Relaxed surfaces of La2AlGe2 (C2/c)

Miller indices refer to the conventional cell with roughly a = 10.6 Å, b = 6.0 Å, c = 8.0 Å, beta = 104.5°. A slab's termination, or an adsorbate's site, needn't be the most stable one. Unless it was free, the lattice is the bulk crystal's, which may come from another functional.

A (20-1) slab with H added as an adsorbate (Al4Ge8HLa8), relaxed in RPBE with the first 11 atoms held:
21
Lattice="6.0238 0 0 3.0119 8.5233 0 0 0 24.0396" pbc="T T F"
La 3.75 0.6 6.713
Ge 6.818 5.903 6.997
Ge 0.766 1.45 7.184
Al 5.335 3.683 7.291
La 3.803 6.806 7.601
La 2.289 3.742 8.928
Ge 2.183 0.566 9.406
Al 6.927 6.951 9.511
Ge 5.3 4.778 9.708
La 5.255 1.565 10.085
La 3.781 6.958 11.454
Ge 3.771 3.747 11.83
Al 2.091 1.58 12.072
Ge 6.845 7.926 12.127
La 6.725 4.75 12.637
La 5.263 1.639 13.914
Al 3.535 4.776 14.214
Ge 8.311 7.048 14.417
Ge 2.248 2.518 14.643
H 5.161 5.17 14.686
La 5.308 7.839 14.84

A (20-1) slab with H added as an adsorbate (Al4Ge8HLa8), relaxed in RPBE with the first 11 atoms held:
21
Lattice="6.0238 0 0 3.0119 8.5233 0 0 0 24.0396" pbc="T T F"
La 3.75 0.6 6.713
Ge 6.818 5.903 6.997
Ge 0.766 1.45 7.184
Al 5.335 3.683 7.291
La 3.803 6.806 7.601
La 2.289 3.742 8.928
Ge 2.183 0.566 9.406
Al 6.927 6.951 9.511
Ge 5.3 4.778 9.708
La 5.255 1.565 10.085
La 3.781 6.958 11.454
Ge 3.744 3.756 11.765
Al 2.08 1.582 12.039
Ge 6.842 7.953 12.121
La 6.721 4.753 12.634
La 5.246 1.709 13.925
Al 3.574 4.734 14.161
Ge 8.394 7.041 14.43
Ge 2.205 2.529 14.603
H 5.197 4.345 14.619
La 5.368 7.944 14.843

A (20-1) slab with H added as an adsorbate (Al4Ge8HLa8), relaxed in RPBE with the first 11 atoms held:
21
Lattice="6.0238 0 0 3.0119 8.5233 0 0 0 24.0396" pbc="T T F"
La 3.75 0.6 6.713
Ge 6.818 5.903 6.997
Ge 0.766 1.45 7.184
Al 5.335 3.683 7.291
La 3.803 6.806 7.601
La 2.289 3.742 8.928
Ge 2.183 0.566 9.406
Al 6.927 6.951 9.511
Ge 5.3 4.778 9.708
La 5.255 1.565 10.085
La 3.781 6.958 11.454
Ge 3.718 3.705 11.911
Al 2.105 1.545 11.991
Ge 6.829 7.958 12.132
La 6.746 4.771 12.568
La 5.31 1.643 14.099
Al 3.74 4.932 14.222
Ge 8.202 7.066 14.283
Ge 2.325 2.728 14.414
La 5.181 7.96 14.916
H 0.668 0.893 15.799

A (20-1) slab with NH2 added as an adsorbate (Al4Ge8H2La8N), relaxed in RPBE with the first 11 atoms held:
23
Lattice="6.0238 0 0 3.0119 8.5233 0 0 0 24.0396" pbc="T T F"
La 3.75 0.6 6.713
Ge 6.818 5.903 6.997
Ge 0.766 1.45 7.184
Al 5.335 3.683 7.291
La 3.803 6.806 7.601
La 2.289 3.742 8.928
Ge 2.183 0.566 9.406
Al 6.927 6.951 9.511
Ge 5.3 4.778 9.708
La 5.255 1.565 10.085
La 3.781 6.958 11.454
Ge 3.718 3.696 11.915
Al 2.099 1.529 12
Ge 6.826 7.959 12.122
La 6.739 4.769 12.55
La 5.315 1.639 14.179
Al 3.748 4.958 14.206
Ge 8.144 7.04 14.267
Ge 2.358 2.767 14.377
La 5.131 7.969 14.966
N 0.562 0.825 16.329
H 5.949 0.304 16.943
H 0.926 1.608 16.882

A (20-1) slab with NH2 added as an adsorbate (Al4Ge8H2La8N), relaxed in RPBE with the first 11 atoms held:
23
Lattice="6.0238 0 0 3.0119 8.5233 0 0 0 24.0396" pbc="T T F"
La 3.75 0.6 6.713
Ge 6.818 5.903 6.997
Ge 0.766 1.45 7.184
Al 5.335 3.683 7.291
La 3.803 6.806 7.601
La 2.289 3.742 8.928
Ge 2.183 0.566 9.406
Al 6.927 6.951 9.511
Ge 5.3 4.778 9.708
La 5.255 1.565 10.085
La 3.781 6.958 11.454
Ge 3.803 3.776 11.883
Al 2.038 1.619 12.067
Ge 6.807 7.941 12.136
La 6.781 4.767 12.499
La 5.191 1.678 13.886
Al 3.418 4.816 14.334
Ge 8.146 7.119 14.298
Ge 2.131 2.554 14.644
La 5.187 7.854 14.875
N 4.677 5.383 15.728
H 5.535 4.824 15.805
H 4.211 5.283 16.639
